Relaxed structures from a DFT study of these cases:
- a 2-atom Pt cluster on Ir(111)
- a single Pt adatom on Ir(111)
- a 3-atom Pt cluster on Ir(111)
- a 4-atom Pt cluster on Ir(111)
- a 5-atom Pt cluster on Ir(111)
- a 6-atom Pt cluster on Ir(111)

They can include metastable forms and reference structures, such as a clean host or a free molecule. Learned potentials proposed many of the starting structures, and made any amorphous part.

A slab (Ir64Pt5), relaxed in r2SCAN+rVV10 with the first 32 atoms held:
69
Lattice="10.8442 0 0 5.4221 9.3913 0 0 0 25.1" pbc="T T F"
Ir 1.356 0.783 2
Ir 4.067 0.783 2
Ir 6.778 0.783 2
Ir 9.489 0.783 2
Ir 2.711 3.13 2
Ir 5.422 3.13 2
Ir 8.133 3.13 2
Ir 10.844 3.13 2
Ir 4.067 5.478 2
Ir 6.778 5.478 2
Ir 9.489 5.478 2
Ir 12.2 5.478 2
Ir 5.422 7.826 2
Ir 8.133 7.826 2
Ir 10.844 7.826 2
Ir 13.555 7.826 2
Ir 2.711 1.565 4.214
Ir 5.422 1.565 4.214
Ir 8.133 1.565 4.214
Ir 10.844 1.565 4.214
Ir 4.067 3.913 4.214
Ir 6.778 3.913 4.214
Ir 9.489 3.913 4.214
Ir 12.2 3.913 4.214
Ir 5.422 6.261 4.214
Ir 8.133 6.261 4.214
Ir 10.844 6.261 4.214
Ir 13.555 6.261 4.214
Ir 6.778 8.609 4.214
Ir 9.489 8.609 4.214
Ir 12.2 8.609 4.214
Ir 14.911 8.609 4.214
Ir 2.712 0 6.408
Ir 5.415 0.004 6.398
Ir 8.127 0.01 6.383
Ir 4.062 2.345 6.407
Ir 9.494 2.349 6.393
Ir 6.772 2.353 6.4
Ir 12.2 2.352 6.408
Ir 2.713 4.699 6.413
Ir 5.417 4.702 6.426
Ir 8.13 4.702 6.392
Ir 10.843 4.694 6.404
Ir 6.772 7.045 6.416
Ir 9.486 7.047 6.398
Ir 12.203 7.045 6.415
Ir 14.908 7.052 6.397
Ir 5.43 9.386 6.393
Ir 2.699 3.104 8.542
Ir 4.071 5.481 8.541
Ir 4.08 0.736 8.632
Ir 1.336 0.756 8.574
Ir 6.798 0.776 8.563
Ir 9.492 0.77 8.56
Ir 5.482 3.116 8.583
Ir 8.153 3.127 8.562
Ir 10.834 3.124 8.639
Ir 6.818 5.476 8.617
Ir 9.465 5.473 8.569
Ir 12.138 5.505 8.578
Ir 5.45 7.837 8.636
Ir 8.148 7.835 8.586
Ir 10.833 7.843 8.579
Ir 13.535 7.879 8.617
Pt 4.047 2.478 10.615
Pt 13.534 6.298 10.649
Pt 12.38 3.899 10.691
Pt 5.329 6.068 10.672
Pt 3.812 4.498 12.122

A slab (Ir64Pt5), relaxed in RPBE with the first 32 atoms held:
69
Lattice="10.9924 0 0 5.4962 9.5197 0 0 0 25.4431" pbc="T T F"
Ir 1.375 0.794 2.027
Ir 4.122 0.794 2.027
Ir 6.871 0.794 2.027
Ir 9.619 0.794 2.027
Ir 2.748 3.173 2.027
Ir 5.496 3.173 2.027
Ir 8.244 3.173 2.027
Ir 10.992 3.173 2.027
Ir 4.122 5.553 2.027
Ir 6.871 5.553 2.027
Ir 9.619 5.553 2.027
Ir 12.367 5.553 2.027
Ir 5.496 7.933 2.027
Ir 8.244 7.933 2.027
Ir 10.992 7.933 2.027
Ir 13.74 7.933 2.027
Ir 2.748 1.586 4.272
Ir 5.496 1.586 4.272
Ir 8.244 1.586 4.272
Ir 10.992 1.586 4.272
Ir 4.122 3.966 4.272
Ir 6.871 3.966 4.272
Ir 9.619 3.966 4.272
Ir 12.367 3.966 4.272
Ir 5.496 6.347 4.272
Ir 8.244 6.347 4.272
Ir 10.992 6.347 4.272
Ir 13.74 6.347 4.272
Ir 6.871 8.727 4.272
Ir 9.619 8.727 4.272
Ir 12.367 8.727 4.272
Ir 15.115 8.727 4.272
Ir 2.756 0.001 6.488
Ir 5.504 0.007 6.513
Ir 8.237 0.007 6.513
Ir 10.984 0.001 6.488
Ir 1.374 2.378 6.478
Ir 4.126 2.37 6.503
Ir 6.87 2.37 6.512
Ir 9.615 2.37 6.503
Ir 5.495 4.75 6.472
Ir 8.246 4.75 6.472
Ir 2.748 4.754 6.469
Ir 10.993 4.754 6.469
Ir 6.87 7.145 6.475
Ir 9.623 7.146 6.484
Ir 12.367 7.15 6.511
Ir 15.11 7.146 6.484
Ir 1.374 0.799 8.686
Ir 4.056 0.835 8.717
Ir 6.87 0.802 8.685
Ir 9.684 0.836 8.718
Ir 2.733 3.191 8.684
Ir 5.473 3.227 8.723
Ir 8.268 3.227 8.722
Ir 11.008 3.191 8.685
Ir 4.129 5.532 8.671
Ir 9.612 5.531 8.671
Ir 12.367 5.522 8.676
Ir 6.87 5.556 8.664
Ir 5.521 7.91 8.723
Ir 8.22 7.91 8.722
Ir 10.986 7.85 8.713
Ir 13.747 7.85 8.713
Pt 9.667 8.766 10.814
Pt 15.065 8.766 10.815
Pt 5.537 1.641 10.857
Pt 8.203 1.641 10.857
Pt 12.366 8.705 10.916

A slab (Ir64Pt5), relaxed in PBEsol with the first 32 atoms held:
69
Lattice="10.834 0 0 5.417 9.3825 0 0 0 25.0764" pbc="T T F"
Ir 1.355 0.782 1.998
Ir 4.063 0.782 1.998
Ir 6.772 0.782 1.998
Ir 9.48 0.782 1.998
Ir 2.708 3.127 1.998
Ir 5.417 3.127 1.998
Ir 8.125 3.127 1.998
Ir 10.834 3.127 1.998
Ir 4.063 5.473 1.998
Ir 6.772 5.473 1.998
Ir 9.48 5.473 1.998
Ir 12.188 5.473 1.998
Ir 5.417 7.819 1.998
Ir 8.125 7.819 1.998
Ir 10.834 7.819 1.998
Ir 13.542 7.819 1.998
Ir 2.708 1.564 4.21
Ir 5.417 1.564 4.21
Ir 8.125 1.564 4.21
Ir 10.834 1.564 4.21
Ir 4.063 3.909 4.21
Ir 6.772 3.909 4.21
Ir 9.48 3.909 4.21
Ir 12.189 3.909 4.21
Ir 5.417 6.255 4.21
Ir 8.125 6.255 4.21
Ir 10.834 6.255 4.21
Ir 13.542 6.255 4.21
Ir 6.772 8.601 4.21
Ir 9.48 8.601 4.21
Ir 12.188 8.601 4.21
Ir 14.897 8.601 4.21
Ir 2.714 0 6.399
Ir 5.421 0.005 6.419
Ir 8.121 0.005 6.419
Ir 10.828 0 6.399
Ir 1.354 2.343 6.393
Ir 4.066 2.339 6.411
Ir 6.771 2.339 6.42
Ir 9.476 2.339 6.411
Ir 2.708 4.686 6.383
Ir 5.416 4.684 6.384
Ir 8.127 4.684 6.384
Ir 10.834 4.686 6.383
Ir 6.771 7.041 6.386
Ir 9.482 7.042 6.394
Ir 12.188 7.043 6.414
Ir 14.895 7.042 6.394
Ir 6.771 5.477 8.546
Ir 1.354 0.786 8.57
Ir 4.001 0.825 8.589
Ir 6.771 0.787 8.551
Ir 9.541 0.825 8.589
Ir 2.696 3.144 8.566
Ir 10.847 3.144 8.566
Ir 5.397 3.177 8.602
Ir 8.146 3.177 8.602
Ir 12.188 5.445 8.556
Ir 4.069 5.454 8.553
Ir 9.474 5.454 8.553
Ir 10.831 7.74 8.585
Ir 13.546 7.74 8.585
Ir 5.438 7.799 8.603
Ir 8.104 7.799 8.602
Pt 9.542 8.645 10.647
Pt 14.834 8.645 10.647
Pt 5.463 1.597 10.689
Pt 8.079 1.597 10.689
Pt 12.188 8.587 10.744

A slab (Ir64Pt5), relaxed in RPBE with the first 32 atoms held:
69
Lattice="10.9924 0 0 5.4962 9.5197 0 0 0 25.4431" pbc="T T F"
Ir 1.375 0.794 2.027
Ir 4.122 0.794 2.027
Ir 6.871 0.794 2.027
Ir 9.619 0.794 2.027
Ir 2.748 3.173 2.027
Ir 5.496 3.173 2.027
Ir 8.244 3.173 2.027
Ir 10.992 3.173 2.027
Ir 4.122 5.553 2.027
Ir 6.871 5.553 2.027
Ir 9.619 5.553 2.027
Ir 12.367 5.553 2.027
Ir 5.496 7.933 2.027
Ir 8.244 7.933 2.027
Ir 10.992 7.933 2.027
Ir 13.74 7.933 2.027
Ir 2.748 1.586 4.272
Ir 5.496 1.586 4.272
Ir 8.244 1.586 4.272
Ir 10.992 1.586 4.272
Ir 4.122 3.966 4.272
Ir 6.871 3.966 4.272
Ir 9.619 3.966 4.272
Ir 12.367 3.966 4.272
Ir 5.496 6.347 4.272
Ir 8.244 6.347 4.272
Ir 10.992 6.347 4.272
Ir 13.74 6.347 4.272
Ir 6.871 8.727 4.272
Ir 9.619 8.727 4.272
Ir 12.367 8.727 4.272
Ir 15.115 8.727 4.272
Ir 2.748 0.011 6.47
Ir 4.127 2.384 6.497
Ir 6.868 2.377 6.501
Ir 9.621 2.377 6.501
Ir 12.362 2.384 6.497
Ir 2.749 4.757 6.478
Ir 5.495 4.752 6.481
Ir 8.245 4.753 6.483
Ir 10.995 4.753 6.481
Ir 6.869 7.134 6.47
Ir 9.62 7.134 6.47
Ir 12.368 7.14 6.5
Ir 15.113 7.14 6.5
Ir 10.999 9.516 6.485
Ir 13.741 9.518 6.493
Ir 16.483 9.516 6.485
Ir 6.835 0.787 8.642
Ir 9.653 0.787 8.642
Ir 1.405 0.784 8.685
Ir 4.091 0.784 8.685
Ir 2.748 3.173 8.692
Ir 8.245 3.244 8.705
Ir 4.13 5.524 8.686
Ir 12.359 5.524 8.686
Ir 6.866 5.582 8.672
Ir 9.623 5.581 8.672
Ir 8.244 7.933 8.673
Ir 13.741 7.864 8.714
Ir 5.472 3.196 8.761
Ir 11.017 3.196 8.761
Ir 5.513 7.915 8.75
Ir 10.976 7.915 8.75
Pt 6.877 2.227 10.819
Pt 9.613 2.226 10.82
Pt 12.373 8.822 10.825
Pt 15.109 8.824 10.826
Pt 8.243 0.773 12.573

A slab (Ir64Pt5), relaxed in PBEsol with the first 32 atoms held:
69
Lattice="10.834 0 0 5.417 9.3825 0 0 0 25.0764" pbc="T T F"
Ir 1.355 0.782 1.998
Ir 4.063 0.782 1.998
Ir 6.772 0.782 1.998
Ir 9.48 0.782 1.998
Ir 2.708 3.127 1.998
Ir 5.417 3.127 1.998
Ir 8.125 3.127 1.998
Ir 10.834 3.127 1.998
Ir 4.063 5.473 1.998
Ir 6.772 5.473 1.998
Ir 9.48 5.473 1.998
Ir 12.188 5.473 1.998
Ir 5.417 7.819 1.998
Ir 8.125 7.819 1.998
Ir 10.834 7.819 1.998
Ir 13.542 7.819 1.998
Ir 2.708 1.564 4.21
Ir 5.417 1.564 4.21
Ir 8.125 1.564 4.21
Ir 10.834 1.564 4.21
Ir 4.063 3.909 4.21
Ir 6.772 3.909 4.21
Ir 9.48 3.909 4.21
Ir 12.189 3.909 4.21
Ir 5.417 6.255 4.21
Ir 8.125 6.255 4.21
Ir 10.834 6.255 4.21
Ir 13.542 6.255 4.21
Ir 6.772 8.601 4.21
Ir 9.48 8.601 4.21
Ir 12.188 8.601 4.21
Ir 14.897 8.601 4.21
Ir 2.709 0.011 6.385
Ir 4.068 2.349 6.41
Ir 6.769 2.345 6.407
Ir 9.482 2.345 6.406
Ir 12.184 2.349 6.41
Ir 2.709 4.688 6.392
Ir 5.417 4.684 6.395
Ir 8.126 4.687 6.393
Ir 10.836 4.684 6.395
Ir 4.064 7.036 6.408
Ir 6.771 7.032 6.382
Ir 9.481 7.032 6.382
Ir 12.188 7.035 6.409
Ir 5.416 9.378 6.394
Ir 10.836 9.377 6.394
Ir 13.543 9.378 6.397
Ir 6.741 0.773 8.509
Ir 9.509 0.773 8.508
Ir 1.38 0.773 8.569
Ir 4.036 0.773 8.569
Ir 2.709 3.128 8.571
Ir 5.395 3.147 8.637
Ir 10.856 3.148 8.636
Ir 8.126 3.197 8.581
Ir 4.069 5.447 8.566
Ir 12.182 5.447 8.566
Ir 6.767 5.499 8.553
Ir 9.484 5.499 8.553
Ir 5.431 7.803 8.627
Ir 8.125 7.818 8.553
Ir 10.819 7.803 8.627
Ir 13.542 7.754 8.588
Pt 6.787 2.182 10.652
Pt 9.465 2.181 10.652
Pt 12.202 8.707 10.661
Pt 14.882 8.708 10.661
Pt 8.125 0.762 12.369

A slab (Ir64Pt6), relaxed in r2SCAN+rVV10 with the first 32 atoms held:
70
Lattice="10.8442 0 0 5.4221 9.3913 0 0 0 25.1" pbc="T T F"
Ir 1.356 0.783 2
Ir 4.067 0.783 2
Ir 6.778 0.783 2
Ir 9.489 0.783 2
Ir 2.711 3.13 2
Ir 5.422 3.13 2
Ir 8.133 3.13 2
Ir 10.844 3.13 2
Ir 4.067 5.478 2
Ir 6.778 5.478 2
Ir 9.489 5.478 2
Ir 12.2 5.478 2
Ir 5.422 7.826 2
Ir 8.133 7.826 2
Ir 10.844 7.826 2
Ir 13.555 7.826 2
Ir 2.711 1.565 4.214
Ir 5.422 1.565 4.214
Ir 8.133 1.565 4.214
Ir 10.844 1.565 4.214
Ir 4.067 3.913 4.214
Ir 6.778 3.913 4.214
Ir 9.489 3.913 4.214
Ir 12.2 3.913 4.214
Ir 5.422 6.261 4.214
Ir 8.133 6.261 4.214
Ir 10.844 6.261 4.214
Ir 13.555 6.261 4.214
Ir 6.778 8.609 4.214
Ir 9.489 8.609 4.214
Ir 12.2 8.609 4.214
Ir 14.911 8.609 4.214
Ir 2.707 0.004 6.399
Ir 5.421 -0.001 6.396
Ir 8.134 0.004 6.398
Ir 10.843 0.007 6.424
Ir 4.06 2.347 6.399
Ir 6.782 2.347 6.398
Ir 9.496 2.352 6.427
Ir 12.19 2.352 6.425
Ir 5.421 4.695 6.389
Ir 8.139 4.691 6.424
Ir 10.843 4.686 6.425
Ir 13.546 4.69 6.423
Ir 6.777 7.043 6.39
Ir 9.49 7.039 6.399
Ir 12.196 7.038 6.399
Ir 14.909 7.043 6.389
Ir 1.356 0.708 8.596
Ir 9.487 0.708 8.596
Ir 4.09 0.771 8.608
Ir 6.755 0.77 8.608
Ir 5.423 3.14 8.572
Ir 10.844 3.13 8.571
Ir 2.776 3.166 8.596
Ir 8.068 3.166 8.596
Ir 4.087 5.49 8.569
Ir 6.755 5.492 8.57
Ir 9.424 5.516 8.596
Ir 12.263 5.517 8.596
Ir 5.423 7.8 8.57
Ir 8.128 7.823 8.574
Ir 13.563 7.822 8.572
Ir 10.846 7.852 8.608
Pt 2.644 1.602 10.668
Pt 8.197 1.602 10.669
Pt 10.843 6.184 10.668
Pt 10.843 1.55 10.763
Pt 9.475 3.919 10.763
Pt 12.214 3.921 10.762

A slab (Ir64Pt6), relaxed in r2SCAN+rVV10 with the first 32 atoms held:
70
Lattice="10.8442 0 0 5.4221 9.3913 0 0 0 25.1" pbc="T T F"
Ir 1.356 0.783 2
Ir 4.067 0.783 2
Ir 6.778 0.783 2
Ir 9.489 0.783 2
Ir 2.711 3.13 2
Ir 5.422 3.13 2
Ir 8.133 3.13 2
Ir 10.844 3.13 2
Ir 4.067 5.478 2
Ir 6.778 5.478 2
Ir 9.489 5.478 2
Ir 12.2 5.478 2
Ir 5.422 7.826 2
Ir 8.133 7.826 2
Ir 10.844 7.826 2
Ir 13.555 7.826 2
Ir 2.711 1.565 4.214
Ir 5.422 1.565 4.214
Ir 8.133 1.565 4.214
Ir 10.844 1.565 4.214
Ir 4.067 3.913 4.214
Ir 6.778 3.913 4.214
Ir 9.489 3.913 4.214
Ir 12.2 3.913 4.214
Ir 5.422 6.261 4.214
Ir 8.133 6.261 4.214
Ir 10.844 6.261 4.214
Ir 13.555 6.261 4.214
Ir 6.778 8.609 4.214
Ir 9.489 8.609 4.214
Ir 12.2 8.609 4.214
Ir 14.911 8.609 4.214
Ir 2.709 0.001 6.397
Ir 5.419 0.002 6.401
Ir 1.357 2.349 6.41
Ir 6.781 2.337 6.386
Ir 9.495 2.344 6.41
Ir 4.069 2.355 6.42
Ir 2.722 4.695 6.418
Ir 5.436 4.688 6.396
Ir 8.144 4.698 6.386
Ir 10.85 4.694 6.402
Ir 4.073 7.035 6.417
Ir 6.772 7.038 6.42
Ir 9.486 7.046 6.401
Ir 12.195 7.046 6.407
Ir 5.421 9.389 6.411
Ir 13.56 9.387 6.402
Ir 4.084 5.468 8.538
Ir 12.165 5.487 8.53
Ir 13.531 7.851 8.53
Ir 1.352 0.785 8.578
Ir 4.066 0.772 8.581
Ir 6.77 0.808 8.573
Ir 9.487 0.791 8.643
Ir 2.699 3.073 8.616
Ir 5.45 3.09 8.622
Ir 8.123 3.136 8.563
Ir 10.836 3.127 8.643
Ir 6.827 5.474 8.623
Ir 9.464 5.473 8.572
Ir 8.142 7.831 8.58
Ir 5.465 7.865 8.616
Ir 10.777 7.865 8.609
Pt 12.202 7.041 10.619
Pt 4.097 3.955 10.676
Pt 12.31 4.207 10.714
Pt 5.403 6.213 10.676
Pt 14.71 8.363 10.714
Pt 14.034 5.986 12.047

A slab (Ir64Pt6), relaxed in RPBE with the first 32 atoms held:
70
Lattice="10.9924 0 0 5.4962 9.5197 0 0 0 25.4431" pbc="T T F"
Ir 1.375 0.794 2.027
Ir 4.122 0.794 2.027
Ir 6.871 0.794 2.027
Ir 9.619 0.794 2.027
Ir 2.748 3.173 2.027
Ir 5.496 3.173 2.027
Ir 8.244 3.173 2.027
Ir 10.992 3.173 2.027
Ir 4.122 5.553 2.027
Ir 6.871 5.553 2.027
Ir 9.619 5.553 2.027
Ir 12.367 5.553 2.027
Ir 5.496 7.933 2.027
Ir 8.244 7.933 2.027
Ir 10.992 7.933 2.027
Ir 13.74 7.933 2.027
Ir 2.748 1.586 4.272
Ir 5.496 1.586 4.272
Ir 8.244 1.586 4.272
Ir 10.992 1.586 4.272
Ir 4.122 3.966 4.272
Ir 6.871 3.966 4.272
Ir 9.619 3.966 4.272
Ir 12.367 3.966 4.272
Ir 5.496 6.347 4.272
Ir 8.244 6.347 4.272
Ir 10.992 6.347 4.272
Ir 13.74 6.347 4.272
Ir 6.871 8.727 4.272
Ir 9.619 8.727 4.272
Ir 12.367 8.727 4.272
Ir 15.115 8.727 4.272
Ir 2.744 0.006 6.482
Ir 5.497 0 6.484
Ir 8.249 0.006 6.482
Ir 10.993 0.012 6.51
Ir 4.115 2.381 6.482
Ir 6.878 2.381 6.482
Ir 9.628 2.385 6.512
Ir 12.357 2.386 6.513
Ir 10.993 4.749 6.513
Ir 5.497 4.76 6.471
Ir 8.255 4.754 6.51
Ir 13.731 4.754 6.511
Ir 4.122 7.14 6.471
Ir 6.871 7.14 6.47
Ir 9.622 7.133 6.482
Ir 12.364 7.133 6.482
Ir 1.376 0.716 8.715
Ir 9.617 0.716 8.715
Ir 4.145 0.78 8.722
Ir 6.848 0.78 8.721
Ir 2.816 3.211 8.715
Ir 5.496 3.183 8.678
Ir 8.177 3.211 8.715
Ir 10.993 3.173 8.686
Ir 4.147 5.567 8.678
Ir 6.846 5.567 8.678
Ir 9.552 5.593 8.715
Ir 12.433 5.593 8.715
Ir 5.496 7.905 8.678
Ir 8.236 7.928 8.678
Ir 13.749 7.928 8.678
Ir 10.992 7.959 8.721
Pt 2.686 1.623 10.825
Pt 8.307 1.623 10.824
Pt 10.993 6.274 10.825
Pt 10.992 1.569 10.919
Pt 9.603 3.975 10.919
Pt 12.382 3.976 10.919

A slab (Ir64Pt6), relaxed in PBEsol with the first 32 atoms held:
70
Lattice="10.834 0 0 5.417 9.3825 0 0 0 25.0764" pbc="T T F"
Ir 1.355 0.782 1.998
Ir 4.063 0.782 1.998
Ir 6.772 0.782 1.998
Ir 9.48 0.782 1.998
Ir 2.708 3.127 1.998
Ir 5.417 3.127 1.998
Ir 8.125 3.127 1.998
Ir 10.834 3.127 1.998
Ir 4.063 5.473 1.998
Ir 6.772 5.473 1.998
Ir 9.48 5.473 1.998
Ir 12.188 5.473 1.998
Ir 5.417 7.819 1.998
Ir 8.125 7.819 1.998
Ir 10.834 7.819 1.998
Ir 13.542 7.819 1.998
Ir 2.708 1.564 4.21
Ir 5.417 1.564 4.21
Ir 8.125 1.564 4.21
Ir 10.834 1.564 4.21
Ir 4.063 3.909 4.21
Ir 6.772 3.909 4.21
Ir 9.48 3.909 4.21
Ir 12.189 3.909 4.21
Ir 5.417 6.255 4.21
Ir 8.125 6.255 4.21
Ir 10.834 6.255 4.21
Ir 13.542 6.255 4.21
Ir 6.772 8.601 4.21
Ir 9.48 8.601 4.21
Ir 12.188 8.601 4.21
Ir 14.897 8.601 4.21
Ir 2.707 0.005 6.394
Ir 5.417 0 6.394
Ir 8.127 0.005 6.394
Ir 10.834 0.008 6.414
Ir 4.059 2.345 6.394
Ir 6.776 2.345 6.394
Ir 9.486 2.349 6.42
Ir 12.183 2.349 6.42
Ir 5.418 4.691 6.385
Ir 8.133 4.688 6.414
Ir 10.835 4.684 6.42
Ir 13.537 4.688 6.414
Ir 4.063 7.038 6.385
Ir 6.772 7.037 6.385
Ir 9.483 7.033 6.394
Ir 12.185 7.034 6.394
Ir 1.353 0.709 8.587
Ir 9.481 0.709 8.587
Ir 4.082 0.77 8.602
Ir 6.752 0.77 8.602
Ir 5.417 3.135 8.563
Ir 10.834 3.127 8.556
Ir 2.772 3.166 8.587
Ir 8.063 3.165 8.587
Ir 4.085 5.486 8.559
Ir 6.749 5.486 8.558
Ir 9.416 5.509 8.587
Ir 12.253 5.509 8.587
Ir 5.417 7.793 8.558
Ir 8.118 7.815 8.563
Ir 10.834 7.841 8.602
Ir 13.549 7.815 8.563
Pt 2.637 1.605 10.656
Pt 8.197 1.605 10.656
Pt 10.834 1.557 10.748
Pt 9.474 3.913 10.748
Pt 12.194 3.913 10.748
Pt 10.834 6.172 10.656

A slab (Ir64Pt6), relaxed in RPBE with the first 32 atoms held:
70
Lattice="10.9924 0 0 5.4962 9.5197 0 0 0 25.4431" pbc="T T F"
Ir 1.375 0.794 2.027
Ir 4.122 0.794 2.027
Ir 6.871 0.794 2.027
Ir 9.619 0.794 2.027
Ir 2.748 3.173 2.027
Ir 5.496 3.173 2.027
Ir 8.244 3.173 2.027
Ir 10.992 3.173 2.027
Ir 4.122 5.553 2.027
Ir 6.871 5.553 2.027
Ir 9.619 5.553 2.027
Ir 12.367 5.553 2.027
Ir 5.496 7.933 2.027
Ir 8.244 7.933 2.027
Ir 10.992 7.933 2.027
Ir 13.74 7.933 2.027
Ir 2.748 1.586 4.272
Ir 5.496 1.586 4.272
Ir 8.244 1.586 4.272
Ir 10.992 1.586 4.272
Ir 4.122 3.966 4.272
Ir 6.871 3.966 4.272
Ir 9.619 3.966 4.272
Ir 12.367 3.966 4.272
Ir 5.496 6.347 4.272
Ir 8.244 6.347 4.272
Ir 10.992 6.347 4.272
Ir 13.74 6.347 4.272
Ir 6.871 8.727 4.272
Ir 9.619 8.727 4.272
Ir 12.367 8.727 4.272
Ir 15.115 8.727 4.272
Ir 2.747 0.001 6.48
Ir 5.493 0 6.485
Ir 1.377 2.382 6.496
Ir 4.122 2.388 6.505
Ir 6.872 2.371 6.47
Ir 9.626 2.376 6.494
Ir 2.759 4.76 6.505
Ir 5.509 4.753 6.482
Ir 8.253 4.763 6.47
Ir 10.999 4.758 6.486
Ir 4.127 7.131 6.505
Ir 6.863 7.136 6.505
Ir 9.617 7.143 6.485
Ir 12.363 7.142 6.493
Ir 5.496 9.516 6.496
Ir 13.745 9.515 6.486
Ir 4.143 5.541 8.65
Ir 12.328 5.561 8.644
Ir 13.714 7.963 8.644
Ir 1.373 0.794 8.688
Ir 4.123 0.78 8.691
Ir 6.862 0.822 8.681
Ir 2.736 3.115 8.737
Ir 5.523 3.131 8.739
Ir 8.234 3.179 8.673
Ir 9.59 5.546 8.681
Ir 6.92 5.551 8.739
Ir 8.256 7.939 8.691
Ir 5.541 7.973 8.736
Ir 10.927 7.971 8.728
Ir 9.617 0.802 8.756
Ir 10.984 3.17 8.757
Pt 4.154 4.008 10.83
Pt 5.478 6.298 10.83
Pt 12.376 7.134 10.772
Pt 12.478 4.269 10.869
Pt 14.909 8.478 10.869
Pt 14.23 6.065 12.252

A slab (Ir64Pt6), relaxed in PBEsol with the first 32 atoms held:
70
Lattice="10.834 0 0 5.417 9.3825 0 0 0 25.0764" pbc="T T F"
Ir 1.355 0.782 1.998
Ir 4.063 0.782 1.998
Ir 6.772 0.782 1.998
Ir 9.48 0.782 1.998
Ir 2.708 3.127 1.998
Ir 5.417 3.127 1.998
Ir 8.125 3.127 1.998
Ir 10.834 3.127 1.998
Ir 4.063 5.473 1.998
Ir 6.772 5.473 1.998
Ir 9.48 5.473 1.998
Ir 12.188 5.473 1.998
Ir 5.417 7.819 1.998
Ir 8.125 7.819 1.998
Ir 10.834 7.819 1.998
Ir 13.542 7.819 1.998
Ir 2.708 1.564 4.21
Ir 5.417 1.564 4.21
Ir 8.125 1.564 4.21
Ir 10.834 1.564 4.21
Ir 4.063 3.909 4.21
Ir 6.772 3.909 4.21
Ir 9.48 3.909 4.21
Ir 12.189 3.909 4.21
Ir 5.417 6.255 4.21
Ir 8.125 6.255 4.21
Ir 10.834 6.255 4.21
Ir 13.542 6.255 4.21
Ir 6.772 8.601 4.21
Ir 9.48 8.601 4.21
Ir 12.188 8.601 4.21
Ir 14.897 8.601 4.21
Ir 2.707 0.001 6.394
Ir 5.414 0.001 6.397
Ir 1.356 2.348 6.408
Ir 6.774 2.336 6.383
Ir 9.487 2.341 6.405
Ir 4.065 2.353 6.414
Ir 2.718 4.689 6.411
Ir 5.431 4.684 6.394
Ir 8.135 4.693 6.383
Ir 10.838 4.689 6.395
Ir 4.07 7.03 6.411
Ir 6.766 7.032 6.414
Ir 9.477 7.039 6.397
Ir 12.182 7.041 6.396
Ir 5.416 9.38 6.408
Ir 13.547 9.38 6.395
Ir 4.079 5.464 8.529
Ir 12.153 5.483 8.515
Ir 13.517 7.845 8.515
Ir 1.353 0.783 8.57
Ir 4.063 0.772 8.57
Ir 6.765 0.806 8.564
Ir 9.478 0.787 8.634
Ir 2.696 3.074 8.614
Ir 5.445 3.089 8.613
Ir 8.119 3.131 8.553
Ir 10.829 3.126 8.635
Ir 6.818 5.468 8.613
Ir 9.456 5.467 8.564
Ir 8.134 7.824 8.571
Ir 5.457 7.856 8.614
Ir 10.769 7.856 8.601
Pt 12.196 7.032 10.608
Pt 4.097 3.946 10.665
Pt 12.318 4.229 10.705
Pt 5.403 6.207 10.666
Pt 14.685 8.328 10.707
Pt 14.026 5.975 12.032
